Relaxed structures: Cmcm TiSi2(010) on Fm-3m Al(100)

8 cells of TiSi2(010) on 13 of Al(100), with [101] along [015]; the film is strained by +1.8% and +0.6% in the plane and −0.5% along its normal. The learned potential PET-MAD placed the film on the substrate, for up to three pairs of terminations. DFT then relaxed up to 6 Å on each side of the interface, with the rest of the substrate held and the rest of the film rigid, and the same atoms of each slab alone.

The interface (78 Al, 64 Si and 32 Ti atoms), relaxed in r2SCAN+rVV10:
174
Lattice="-8.4381 -5.6254 0 5.6254 -8.4381 0 0 0 38.4" pbc="T T F"
Al -1.409 -12.661 7.433
Al -4.221 -9.848 7.433
Al -1.409 -9.848 7.433
Al 1.404 -9.848 7.433
Al -7.034 -7.035 7.433
Al -4.221 -7.035 7.433
Al -1.409 -7.035 7.433
Al 1.404 -7.035 7.433
Al 4.217 -7.035 7.433
Al -4.221 -4.223 7.433
Al -1.409 -4.223 7.433
Al 1.404 -4.223 7.433
Al -1.409 -1.41 7.433
Al -2.815 -11.252 9.463
Al -0.003 -11.252 9.463
Al -5.628 -8.44 9.463
Al -2.815 -8.44 9.463
Al -0.003 -8.44 9.463
Al 2.81 -8.44 9.463
Al -5.628 -5.627 9.463
Al -2.815 -5.627 9.463
Al -0.002 -5.627 9.463
Al 2.81 -5.627 9.463
Al -2.815 -2.814 9.463
Al -0.002 -2.814 9.463
Al -0.003 -0.002 9.463
Al -1.407 -12.657 11.477
Al -4.219 -9.845 11.477
Al -1.407 -9.845 11.477
Al 1.406 -9.845 11.477
Al -7.032 -7.032 11.477
Al -4.219 -7.032 11.477
Al -1.407 -7.032 11.477
Al 1.406 -7.032 11.477
Al 4.219 -7.032 11.477
Al -4.219 -4.219 11.477
Al -1.407 -4.219 11.477
Al 1.406 -4.219 11.477
Al -1.407 -1.407 11.477
Al -2.794 -11.278 13.434
Al -0.001 -11.232 13.45
Al -5.632 -8.446 13.435
Al -2.803 -8.43 13.434
Al -5.644 -5.599 13.434
Al -2.806 -5.607 13.44
Al -0.003 -5.629 13.438
Al 2.812 -5.645 13.441
Al -0.004 -0.012 13.444
Al 2.822 -8.452 13.487
Al 0.025 -8.42 13.461
Al -2.825 -2.802 13.485
Al -0.027 -2.831 13.454
Al -4.175 -9.909 15.38
Al -1.353 -9.835 15.419
Al -7.09 -7.027 15.403
Al -4.236 -6.963 15.379
Al -1.363 -6.992 15.447
Al 1.356 -4.273 15.422
Al -1.406 -12.651 15.508
Al 1.429 -7.069 15.521
Al 4.229 -7.087 15.48
Al -4.234 -4.162 15.466
Al -1.431 -4.189 15.524
Al 1.43 -9.823 15.6
Al -1.438 -1.431 15.57
Al -5.583 -8.557 17.142
Al -2.885 -8.29 17.233
Al 2.973 -5.658 17.435
Al -2.985 -5.539 17.448
Al -2.689 -11.017 17.476
Al 5.551 -8.398 17.525
Al -5.742 -5.865 17.464
Al 0.018 -5.639 17.503
Al 0.183 -2.794 17.546
Al 0.084 -11.348 17.552
Al -0.188 -8.492 17.585
Al 2.744 -8.38 17.739
Al -2.727 -2.814 17.724
Ti -3.231 -12.367 19.715
Ti 1.117 -9.621 19.677
Ti -2.376 -8.939 19.71
Ti -5.967 -8.065 19.687
Ti 1.737 -6.084 19.729
Ti -1.659 -5.297 19.738
Ti -5.102 -4.621 19.712
Ti -1.026 -1.731 19.691
Si -3.765 -6.783 19.932
Si -4.582 -10.225 19.964
Si -1.018 -11.044 20.084
Si -0.32 -7.494 20.121
Si -7.32 -5.95 20.058
Si 0.403 -3.874 20.085
Si 3.164 -8.145 20.28
Si -3.067 -3.213 20.267
Si -2.806 -10.624 21.695
Si -2.094 -7.098 21.695
Si -5.538 -6.374 21.677
Si 2.167 -4.272 21.69
Si 0.729 -11.309 21.762
Si 5 -8.492 21.761
Si 1.398 -7.813 21.792
Si -1.303 -3.553 21.78
Ti -1.357 -12.716 22.376
Ti 2.86 -9.902 22.39
Ti -0.681 -9.215 22.378
Ti -4.177 -8.5 22.376
Ti 3.542 -6.391 22.381
Ti 0.043 -5.685 22.381
Ti -3.451 -4.974 22.381
Ti 0.774 -2.153 22.376
Si -3.123 -12.365 24.341
Si 1.091 -9.553 24.349
Si -2.425 -8.851 24.34
Si -5.924 -8.143 24.338
Si 1.796 -6.036 24.343
Si -1.707 -5.331 24.344
Si -5.222 -4.629 24.34
Si -0.998 -1.814 24.349
Si -1.018 -10.961 24.358
Si -4.529 -10.256 24.352
Si 3.207 -8.146 24.368
Si -0.316 -7.445 24.359
Si -3.82 -6.738 24.352
Si -7.327 -6.032 24.357
Si 0.406 -3.923 24.358
Si -3.115 -3.221 24.367
Ti 0.749 -11.309 26.343
Ti -2.767 -10.606 26.343
Ti 4.968 -8.496 26.343
Ti 1.452 -7.793 26.343
Ti -2.064 -7.09 26.343
Ti -5.58 -6.387 26.343
Ti 2.155 -4.277 26.343
Ti -1.361 -3.574 26.343
Si -1.361 -12.715 26.944
Si 2.858 -9.903 26.944
Si -0.658 -9.199 26.944
Si -4.174 -8.496 26.944
Si 3.561 -6.387 26.944
Si 0.045 -5.684 26.944
Si -3.471 -4.98 26.944
Si 0.748 -2.168 26.944
Si -3.122 -12.365 28.564
Si 1.097 -9.552 28.564
Si -2.419 -8.849 28.564
Si -5.935 -8.146 28.564
Si 1.8 -6.036 28.564
Si -1.716 -5.333 28.564
Si -5.231 -4.63 28.564
Si -1.012 -1.817 28.564
Ti -1.011 -10.959 29.03
Ti -4.527 -10.256 29.03
Ti 3.208 -8.147 29.03
Ti -0.308 -7.443 29.03
Ti -3.824 -6.74 29.03
Ti -7.34 -6.037 29.03
Ti 0.395 -3.928 29.03
Ti -3.121 -3.224 29.03
Si 0.745 -11.31 31.035
Si -2.771 -10.607 31.035
Si 4.964 -8.498 31.035
Si 1.448 -7.794 31.035
Si -2.067 -7.091 31.035
Si -5.583 -6.388 31.035
Si 2.152 -4.279 31.035
Si -1.364 -3.575 31.035
Si -1.361 -12.713 31.052
Si 2.858 -9.9 31.052
Si -0.657 -9.197 31.052
Si -4.173 -8.494 31.052
Si 3.562 -6.385 31.052
Si 0.046 -5.681 31.052
Si -3.47 -4.978 31.052
Si 0.749 -2.166 31.052

The strained slab of Cmcm TiSi2(010) alone (64 Si and 32 Ti atoms), relaxed in r2SCAN+rVV10:
96
Lattice="-8.4381 -5.6254 0 5.6254 -8.4381 0 0 0 25.6" pbc="T T F"
Ti -3.12 -12.364 7.147
Si -4.526 -10.254 7.124
Ti 1.099 -9.551 7.147
Ti -2.417 -8.848 7.147
Ti -5.932 -8.145 7.147
Si -0.307 -7.442 7.125
Si -7.339 -6.035 7.129
Ti 1.802 -6.035 7.146
Ti -1.713 -5.332 7.147
Ti -5.229 -4.629 7.147
Si -3.12 -3.223 7.126
Ti -1.01 -1.816 7.147
Si -1.01 -10.957 7.414
Si 3.209 -8.145 7.414
Si -3.823 -6.738 7.413
Si 0.396 -3.925 7.413
Si 0.799 -11.319 9.031
Si -2.82 -10.596 9.03
Si 5.017 -8.506 9.031
Si 1.399 -7.783 9.03
Si -2.013 -7.1 9.03
Si -5.632 -6.377 9.031
Si 2.205 -4.287 9.03
Si -1.413 -3.564 9.03
Ti -1.355 -12.683 9.718
Ti 2.864 -9.87 9.718
Ti -0.665 -9.232 9.719
Ti -4.168 -8.464 9.718
Ti 3.554 -6.419 9.718
Ti 0.051 -5.651 9.718
Ti -3.478 -5.013 9.718
Ti 0.741 -2.2 9.718
Si -3.12 -12.364 11.682
Si -1.01 -10.958 11.704
Si -4.526 -10.254 11.696
Si 1.099 -9.551 11.682
Si -2.417 -8.848 11.682
Si -5.932 -8.145 11.682
Si 3.209 -8.145 11.704
Si -0.307 -7.442 11.696
Si -3.823 -6.739 11.704
Si -7.339 -6.035 11.696
Si 1.802 -6.036 11.682
Si -1.713 -5.332 11.682
Si -5.229 -4.629 11.682
Si 0.396 -3.926 11.704
Si -3.12 -3.223 11.696
Si -1.01 -1.816 11.682
Ti 0.748 -11.309 13.684
Ti -2.768 -10.606 13.684
Ti 4.967 -8.497 13.684
Ti 1.451 -7.793 13.684
Ti -2.065 -7.09 13.684
Ti -5.581 -6.387 13.684
Ti 2.154 -4.278 13.684
Ti -1.362 -3.574 13.684
Si -1.362 -12.715 14.285
Si 2.857 -9.903 14.285
Si -0.659 -9.2 14.285
Si -4.175 -8.496 14.285
Si 3.56 -6.387 14.285
Si 0.044 -5.684 14.285
Si -3.472 -4.981 14.285
Si 0.747 -2.168 14.285
Si -3.123 -12.365 15.906
Si 1.096 -9.552 15.906
Si -2.42 -8.849 15.906
Si -5.936 -8.146 15.906
Si 1.799 -6.037 15.906
Si -1.716 -5.333 15.906
Si -5.232 -4.63 15.906
Si -1.013 -1.817 15.906
Ti -1.012 -10.959 16.371
Ti -4.528 -10.256 16.371
Ti 3.207 -8.147 16.371
Ti -0.309 -7.444 16.371
Ti -3.825 -6.74 16.371
Ti -7.341 -6.037 16.371
Ti 0.394 -3.928 16.371
Ti -3.122 -3.224 16.371
Si -1.361 -12.713 18.394
Si 0.745 -11.31 18.377
Si -2.771 -10.607 18.377
Si 2.858 -9.901 18.394
Si -0.658 -9.197 18.394
Si -4.174 -8.494 18.394
Si 4.963 -8.498 18.377
Si 1.448 -7.795 18.377
Si -2.068 -7.091 18.377
Si -5.584 -6.388 18.377
Si 3.561 -6.385 18.394
Si 0.045 -5.681 18.394
Si -3.471 -4.978 18.394
Si 2.151 -4.279 18.377
Si -1.365 -3.575 18.377
Si 0.748 -2.166 18.394

The interface (78 Al, 64 Si and 32 Ti atoms), relaxed in r2SCAN+rVV10:
174
Lattice="-8.4381 -5.6254 0 5.6254 -8.4381 0 0 0 38.4" pbc="T T F"
Al -1.409 -12.661 7.327
Al -4.221 -9.848 7.327
Al -1.409 -9.848 7.327
Al 1.404 -9.848 7.327
Al -7.034 -7.035 7.327
Al -4.221 -7.035 7.327
Al -1.409 -7.035 7.327
Al 1.404 -7.035 7.327
Al 4.217 -7.035 7.327
Al -4.221 -4.223 7.327
Al -1.409 -4.223 7.327
Al 1.404 -4.223 7.327
Al -1.409 -1.41 7.327
Al -2.815 -11.252 9.357
Al -0.003 -11.252 9.357
Al -5.628 -8.44 9.357
Al -2.815 -8.44 9.357
Al -0.003 -8.44 9.357
Al 2.81 -8.44 9.357
Al -5.628 -5.627 9.357
Al -2.815 -5.627 9.357
Al -0.002 -5.627 9.357
Al 2.81 -5.627 9.357
Al -2.815 -2.814 9.357
Al -0.002 -2.814 9.357
Al -0.003 -0.002 9.357
Al -1.407 -12.657 11.371
Al -4.219 -9.845 11.371
Al -1.407 -9.845 11.371
Al 1.406 -9.845 11.371
Al -7.032 -7.032 11.371
Al -4.219 -7.032 11.371
Al -1.407 -7.032 11.371
Al 1.406 -7.032 11.371
Al 4.219 -7.032 11.371
Al -4.219 -4.219 11.371
Al -1.407 -4.219 11.371
Al 1.406 -4.219 11.371
Al -1.407 -1.407 11.371
Al -5.64 -8.437 13.313
Al 2.836 -8.424 13.33
Al 2.804 -5.653 13.311
Al -5.604 -5.631 13.321
Al -2.833 -5.601 13.328
Al -0.014 -5.614 13.324
Al -2.803 -2.815 13.339
Al -0.003 -2.82 13.348
Al -0.002 -0.015 13.325
Al -2.808 -11.276 13.363
Al 0.008 -11.248 13.373
Al -2.825 -8.462 13.353
Al -0.017 -8.447 13.363
Al -4.26 -9.893 15.237
Al -1.463 -7.029 15.245
Al -1.369 -12.712 15.27
Al 1.441 -9.797 15.281
Al -7.035 -7.032 15.327
Al -4.226 -7.012 15.322
Al 1.383 -7.024 15.316
Al 1.426 -4.235 15.325
Al -1.39 -1.42 15.349
Al 4.236 -7.05 15.42
Al -4.199 -4.151 15.439
Al -1.423 -4.223 15.4
Al -1.425 -9.88 15.492
Al -5.578 -8.383 17.209
Al -0.064 -5.715 17.23
Al 0.143 -2.945 17.321
Al -0.03 -0.195 17.347
Al -5.657 -5.431 17.446
Al 2.461 -8.368 17.457
Al -2.889 -5.849 17.483
Al 2.873 -5.608 17.473
Al -2.564 -2.66 17.467
Al -1.949 -11.777 17.644
Al 0.391 -10.387 17.617
Al -1.144 -8.106 17.63
Al -3.321 -9.565 17.652
Si -6.591 -7.132 19.133
Si 1.153 -4.886 19.232
Si 4.023 -9.167 19.267
Si 0.588 -8.466 19.335
Si -3.036 -7.751 19.319
Si -0.128 -12.066 19.373
Si -3.733 -11.368 19.361
Si -2.305 -4.278 19.371
Ti -5.108 -9.209 19.921
Ti -0.89 -6.385 19.934
Ti -2.286 -13.425 19.957
Ti 1.927 -10.602 19.981
Ti -1.581 -9.905 19.952
Ti 2.606 -7.056 19.968
Ti -4.418 -5.704 19.967
Ti -0.243 -2.837 19.995
Si -1.948 -11.661 21.923
Si 0.16 -10.252 21.917
Si -3.357 -9.55 21.902
Si 2.27 -8.834 21.928
Si -1.245 -8.143 21.914
Si -4.777 -7.45 21.914
Si 4.375 -7.44 21.911
Si 0.855 -6.722 21.914
Si -2.655 -6.035 21.909
Si -6.171 -5.342 21.918
Si 2.963 -5.319 21.922
Si -0.549 -4.623 21.922
Si -4.057 -3.933 21.932
Si 1.557 -3.214 21.899
Si -1.96 -2.51 21.939
Si 0.153 -1.106 21.928
Ti -0.197 -12.011 23.93
Ti -3.712 -11.305 23.924
Ti 4.021 -9.191 23.939
Ti 0.507 -8.492 23.927
Ti -3.008 -7.791 23.922
Ti -6.523 -7.09 23.935
Ti 1.211 -4.973 23.932
Ti -2.307 -4.279 23.935
Si -2.306 -13.415 24.51
Si 1.913 -10.602 24.51
Si -1.602 -9.899 24.51
Si -5.118 -9.196 24.51
Si 2.617 -7.086 24.51
Si -0.899 -6.383 24.51
Si -4.415 -5.68 24.51
Si -0.196 -2.867 24.51
Si 0.155 -10.252 26.083
Si -3.361 -9.549 26.083
Si 4.374 -7.439 26.083
Si 0.858 -6.736 26.083
Si -2.658 -6.033 26.083
Si -6.173 -5.33 26.083
Si 1.562 -3.22 26.083
Si -1.954 -2.517 26.083
Ti -1.953 -11.659 26.64
Ti 2.266 -8.846 26.64
Ti -1.25 -8.143 26.64
Ti -4.766 -7.44 26.64
Ti 2.969 -5.33 26.64
Ti -0.547 -4.627 26.64
Ti -4.062 -3.924 26.64
Ti 0.157 -1.111 26.64
Si -0.192 -12.009 28.637
Si -3.708 -11.306 28.637
Si 4.027 -9.197 28.637
Si 0.511 -8.494 28.637
Si -3.005 -7.79 28.637
Si -6.521 -7.087 28.637
Si 1.214 -4.978 28.637
Si -2.302 -4.275 28.637
Si -2.301 -13.414 28.652
Si 1.918 -10.602 28.652
Si -1.598 -9.898 28.652
Si -5.114 -9.195 28.652
Si 2.621 -7.086 28.652
Si -0.895 -6.383 28.652
Si -4.41 -5.679 28.652
Si -0.191 -2.867 28.652
Ti 0.157 -10.257 30.605
Ti -3.359 -9.554 30.605
Ti 4.376 -7.445 30.605
Ti 0.86 -6.742 30.605
Ti -2.656 -6.038 30.605
Ti -6.172 -5.335 30.605
Ti 1.563 -3.226 30.605
Ti -1.953 -2.522 30.605
Si -1.953 -11.665 31.154
Si 2.266 -8.852 31.154
Si -1.25 -8.149 31.154
Si -4.766 -7.446 31.154
Si 2.969 -5.336 31.154
Si -0.546 -4.633 31.154
Si -4.062 -3.93 31.154
Si 0.157 -1.117 31.154

The strained slab of Cmcm TiSi2(010) alone (64 Si and 32 Ti atoms), relaxed in r2SCAN+rVV10:
96
Lattice="-8.4381 -5.6254 0 5.6254 -8.4381 0 0 0 25.6" pbc="T T F"
Si -0.206 -12.017 7.027
Si -3.722 -11.314 7.027
Si 4.013 -9.204 7.027
Si 0.498 -8.502 7.027
Si -3.018 -7.798 7.027
Si -6.534 -7.095 7.027
Si 1.201 -4.985 7.027
Si -2.315 -4.283 7.027
Ti -2.315 -13.424 7.474
Ti 1.904 -10.611 7.473
Ti -1.612 -9.908 7.473
Ti -5.128 -9.205 7.474
Ti 2.607 -7.095 7.474
Ti -0.909 -6.392 7.473
Ti -4.425 -5.689 7.473
Ti -0.206 -2.876 7.473
Si -1.964 -11.665 9.437
Si 0.146 -10.259 9.438
Si -3.37 -9.556 9.438
Si 2.255 -8.853 9.437
Si -1.261 -8.15 9.437
Si -4.777 -7.446 9.437
Si 4.365 -7.446 9.438
Si 0.849 -6.743 9.438
Si -2.667 -6.04 9.438
Si -6.183 -5.337 9.438
Si 2.958 -5.337 9.438
Si -0.557 -4.634 9.437
Si -4.073 -3.931 9.437
Si 1.552 -3.227 9.438
Si -1.964 -2.524 9.438
Si 0.146 -1.118 9.437
Ti -0.206 -12.017 11.43
Ti -3.722 -11.314 11.43
Ti 4.013 -9.204 11.43
Ti 0.497 -8.501 11.43
Ti -3.018 -7.798 11.43
Ti -6.534 -7.095 11.43
Ti 1.2 -4.985 11.43
Ti -2.315 -4.282 11.43
Si -2.315 -13.423 12.019
Si 1.904 -10.61 12.019
Si -1.612 -9.907 12.019
Si -5.128 -9.204 12.019
Si 2.607 -7.094 12.019
Si -0.909 -6.391 12.019
Si -4.425 -5.688 12.019
Si -0.206 -2.875 12.019
Si 0.145 -10.26 13.592
Si -3.371 -9.557 13.592
Si 4.364 -7.447 13.592
Si 0.848 -6.744 13.592
Si -2.667 -6.041 13.592
Si -6.183 -5.338 13.592
Si 1.552 -3.228 13.592
Si -1.964 -2.525 13.592
Ti -1.963 -11.667 14.149
Ti 2.256 -8.854 14.149
Ti -1.26 -8.151 14.149
Ti -4.776 -7.448 14.149
Ti 2.959 -5.338 14.149
Ti -0.557 -4.635 14.149
Ti -4.072 -3.932 14.149
Ti 0.147 -1.119 14.149
Si -0.202 -12.018 16.146
Si -3.718 -11.314 16.146
Si 4.017 -9.205 16.146
Si 0.501 -8.502 16.146
Si -3.015 -7.798 16.146
Si -6.531 -7.095 16.146
Si 1.204 -4.986 16.146
Si -2.312 -4.283 16.146
Si -2.311 -13.422 16.161
Si 1.908 -10.61 16.161
Si -1.608 -9.906 16.161
Si -5.123 -9.203 16.161
Si 2.611 -7.094 16.161
Si -0.904 -6.391 16.161
Si -4.42 -5.687 16.161
Si -0.201 -2.875 16.161
Ti 0.147 -10.265 18.114
Ti -3.369 -9.562 18.114
Ti 4.366 -7.453 18.114
Ti 0.85 -6.749 18.114
Ti -2.666 -6.046 18.114
Ti -6.181 -5.343 18.114
Ti 1.553 -3.234 18.114
Ti -1.962 -2.53 18.114
Si -1.963 -11.673 18.663
Si 2.256 -8.86 18.663
Si -1.259 -8.157 18.663
Si -4.775 -7.454 18.663
Si 2.96 -5.344 18.663
Si -0.556 -4.641 18.663
Si -4.072 -3.938 18.663
Si 0.147 -1.125 18.663

The interface (78 Al, 64 Si and 32 Ti atoms), relaxed in r2SCAN+rVV10:
174
Lattice="-8.4381 -5.6254 0 5.6254 -8.4381 0 0 0 38.4" pbc="T T F"
Al -1.409 -12.661 7.518
Al -4.221 -9.848 7.518
Al -1.409 -9.848 7.518
Al 1.404 -9.848 7.518
Al -7.034 -7.035 7.518
Al -4.221 -7.035 7.518
Al -1.409 -7.035 7.518
Al 1.404 -7.035 7.518
Al 4.217 -7.035 7.518
Al -4.221 -4.223 7.518
Al -1.409 -4.223 7.518
Al 1.404 -4.223 7.518
Al -1.409 -1.41 7.518
Al -2.815 -11.252 9.548
Al -0.003 -11.252 9.548
Al -5.628 -8.44 9.548
Al -2.815 -8.44 9.548
Al -0.003 -8.44 9.548
Al 2.81 -8.44 9.548
Al -5.628 -5.627 9.548
Al -2.815 -5.627 9.548
Al -0.002 -5.627 9.548
Al 2.81 -5.627 9.548
Al -2.815 -2.814 9.548
Al -0.002 -2.814 9.548
Al -0.003 -0.002 9.548
Al -1.407 -12.657 11.562
Al -4.219 -9.845 11.562
Al -1.407 -9.845 11.562
Al 1.406 -9.845 11.562
Al -7.032 -7.032 11.562
Al -4.219 -7.032 11.562
Al -1.407 -7.032 11.562
Al 1.406 -7.032 11.562
Al 4.219 -7.032 11.562
Al -4.219 -4.219 11.562
Al -1.407 -4.219 11.562
Al 1.406 -4.219 11.562
Al -1.407 -1.407 11.562
Al -2.819 -11.262 13.542
Al 0.01 -11.244 13.537
Al -5.631 -8.433 13.529
Al -2.822 -8.439 13.528
Al 0.008 -8.428 13.542
Al -5.622 -5.622 13.525
Al -2.808 -5.633 13.528
Al 0.013 -5.633 13.543
Al 2.816 -5.633 13.545
Al -2.818 -2.811 13.542
Al -0.006 -2.805 13.546
Al -0.008 -0.004 13.538
Al 2.81 -8.438 13.556
Al -1.391 -12.677 15.505
Al -4.237 -9.85 15.528
Al -1.409 -9.825 15.477
Al -7.024 -7.009 15.532
Al -1.406 -7.034 15.538
Al -4.211 -4.226 15.542
Al -1.418 -4.239 15.49
Al 1.435 -4.223 15.506
Al 1.41 -9.812 15.567
Al 4.2 -7.069 15.568
Al -4.225 -7.027 15.552
Al 1.435 -7.041 15.583
Al -1.442 -1.389 15.551
Al -2.797 -11.254 17.39
Al -0.014 -11.226 17.412
Al 0.023 -5.613 17.438
Al -0.006 -2.818 17.377
Al -2.816 -14.054 17.486
Al -5.629 -8.424 17.485
Al -2.828 -8.449 17.455
Al -0.027 -8.447 17.504
Al -5.617 -5.613 17.533
Al -2.799 -5.628 17.504
Al 2.816 -5.637 17.537
Al -2.797 -2.836 17.466
Al 2.793 -8.471 17.753
Si -1.799 -13.17 19.742
Si -1.103 -9.684 19.683
Si 1.671 -4.747 19.718
Si -1.812 -4.05 19.68
Si 0.313 -11.805 19.807
Si -3.233 -11.056 19.811
Si 2.418 -10.369 19.802
Si -4.618 -8.962 19.783
Si 4.534 -8.951 19.778
Si 1.009 -8.269 19.809
Si -2.525 -7.545 19.793
Si -6.026 -6.867 19.775
Si 3.104 -6.838 19.82
Si -0.433 -6.179 19.823
Si -3.941 -5.46 19.807
Si 0.31 -2.63 19.826
Ti -3.57 -12.828 21.778
Ti 0.651 -10.024 21.774
Ti -2.859 -9.31 21.788
Ti -6.377 -8.621 21.794
Ti 1.349 -6.504 21.78
Ti -2.172 -5.795 21.799
Ti -5.687 -5.103 21.807
Ti -1.46 -2.281 21.774
Si -1.46 -11.424 22.34
Si -0.057 -4.394 22.349
Si -4.974 -10.72 22.355
Si 2.759 -8.613 22.365
Si -0.759 -7.912 22.354
Si -4.274 -7.209 22.358
Si -7.788 -6.505 22.357
Si -3.572 -3.691 22.352
Si 0.295 -11.777 23.951
Si -3.216 -11.073 23.952
Si 4.517 -8.965 23.959
Si 0.999 -8.262 23.958
Si -2.515 -7.559 23.957
Si -6.032 -6.857 23.96
Si 1.703 -4.746 23.954
Si -1.813 -4.041 23.955
Ti -1.813 -13.184 24.524
Ti 2.406 -10.371 24.524
Ti -1.109 -9.668 24.524
Ti -4.625 -8.965 24.524
Ti 3.11 -6.855 24.524
Ti -0.406 -6.152 24.524
Ti -3.922 -5.449 24.524
Ti 0.297 -2.636 24.524
Si -3.569 -12.832 26.5
Si -1.461 -11.424 26.506
Si -4.977 -10.721 26.506
Si 0.65 -10.019 26.5
Si -2.866 -9.316 26.5
Si -6.381 -8.613 26.5
Si 2.758 -8.611 26.506
Si -0.758 -7.908 26.506
Si -4.274 -7.205 26.506
Si -7.79 -6.502 26.506
Si 1.353 -6.503 26.5
Si -2.162 -5.8 26.5
Si -5.678 -5.097 26.5
Si -0.055 -4.392 26.506
Si -3.571 -3.689 26.506
Si -1.459 -2.284 26.5
Ti 0.296 -11.781 28.458
Ti -3.22 -11.077 28.458
Ti 4.515 -8.968 28.458
Ti 0.999 -8.265 28.458
Ti -2.517 -7.561 28.458
Ti -6.033 -6.858 28.458
Ti 1.702 -4.749 28.458
Ti -1.814 -4.046 28.458
Si -1.814 -13.187 29.096
Si 2.405 -10.374 29.096
Si -1.111 -9.671 29.096
Si -4.627 -8.968 29.096
Si 3.108 -6.859 29.096
Si -0.408 -6.155 29.096
Si -3.924 -5.452 29.096
Si 0.295 -2.639 29.096
Si -3.575 -12.835 30.819
Si 0.644 -10.023 30.819
Si -2.872 -9.319 30.819
Si -6.387 -8.616 30.819
Si 1.348 -6.507 30.819
Si -2.168 -5.804 30.819
Si -5.684 -5.101 30.819
Si -1.465 -2.288 30.819
Ti -1.465 -11.428 30.985
Ti -4.98 -10.725 30.985
Ti 2.754 -8.616 30.985
Ti -0.761 -7.913 30.985
Ti -4.277 -7.209 30.985
Ti -7.793 -6.506 30.985
Ti -0.058 -4.397 30.985
Ti -3.574 -3.694 30.985

The strained slab of Cmcm TiSi2(010) alone (64 Si and 32 Ti atoms), relaxed in r2SCAN+rVV10:
96
Lattice="-8.4381 -5.6254 0 5.6254 -8.4381 0 0 0 25.6" pbc="T T F"
Si 0.3 -11.78 7.109
Si -3.216 -11.077 7.109
Si 4.519 -8.968 7.109
Si 1.003 -8.265 7.109
Si -2.513 -7.561 7.109
Si -6.029 -6.859 7.109
Si 1.706 -4.749 7.109
Si -1.81 -4.046 7.109
Si -1.81 -13.187 7.17
Si 2.409 -10.374 7.17
Si -1.107 -9.671 7.17
Si -4.623 -8.968 7.17
Si 3.112 -6.858 7.17
Si -0.404 -6.155 7.17
Si -3.92 -5.452 7.17
Si 0.299 -2.639 7.17
Ti -3.568 -12.835 9.227
Ti 0.651 -10.023 9.227
Ti -2.865 -9.319 9.227
Ti -6.381 -8.616 9.227
Ti 1.354 -6.507 9.227
Ti -2.162 -5.803 9.227
Ti -5.678 -5.1 9.227
Ti -1.459 -2.288 9.227
Si -1.459 -11.429 9.636
Si -4.975 -10.726 9.636
Si 2.76 -8.616 9.637
Si -0.756 -7.913 9.636
Si -4.271 -7.21 9.636
Si -7.787 -6.507 9.637
Si -0.052 -4.397 9.636
Si -3.568 -3.694 9.636
Si 0.299 -11.78 11.295
Si -3.217 -11.077 11.294
Si 4.518 -8.968 11.295
Si 1.002 -8.265 11.295
Si -2.514 -7.561 11.295
Si -6.029 -6.858 11.295
Si 1.705 -4.749 11.295
Si -1.81 -4.045 11.295
Ti -1.81 -13.187 11.922
Ti 2.409 -10.374 11.922
Ti -1.107 -9.671 11.922
Ti -4.623 -8.968 11.922
Ti 3.112 -6.858 11.922
Ti -0.404 -6.155 11.922
Ti -3.92 -5.452 11.922
Ti 0.299 -2.639 11.922
Si -3.567 -12.835 13.898
Si -1.459 -11.427 13.905
Si -4.975 -10.724 13.905
Si 0.652 -10.022 13.898
Si -2.864 -9.319 13.898
Si -6.379 -8.616 13.898
Si 2.76 -8.614 13.905
Si -0.756 -7.911 13.905
Si -4.272 -7.208 13.905
Si -7.788 -6.505 13.905
Si 1.356 -6.506 13.898
Si -2.16 -5.803 13.898
Si -5.676 -5.1 13.898
Si -0.053 -4.395 13.905
Si -3.569 -3.692 13.905
Si -1.457 -2.287 13.898
Ti 0.298 -11.784 15.856
Ti -3.218 -11.08 15.856
Ti 4.517 -8.971 15.856
Ti 1.001 -8.268 15.856
Ti -2.515 -7.564 15.856
Ti -6.031 -6.861 15.856
Ti 1.704 -4.752 15.856
Ti -1.812 -4.048 15.856
Si -1.812 -13.19 16.495
Si 2.407 -10.377 16.495
Si -1.109 -9.674 16.495
Si -4.625 -8.971 16.495
Si 3.11 -6.861 16.495
Si -0.406 -6.158 16.495
Si -3.921 -5.455 16.495
Si 0.297 -2.642 16.495
Si -3.573 -12.838 18.217
Si 0.646 -10.026 18.217
Si -2.869 -9.322 18.217
Si -6.385 -8.619 18.217
Si 1.35 -6.51 18.217
Si -2.166 -5.807 18.217
Si -5.682 -5.103 18.217
Si -1.463 -2.291 18.217
Ti -1.462 -11.431 18.384
Ti -4.978 -10.728 18.384
Ti 2.757 -8.619 18.384
Ti -0.759 -7.915 18.384
Ti -4.275 -7.212 18.384
Ti -7.791 -6.509 18.384
Ti -0.056 -4.4 18.384
Ti -3.572 -3.696 18.384
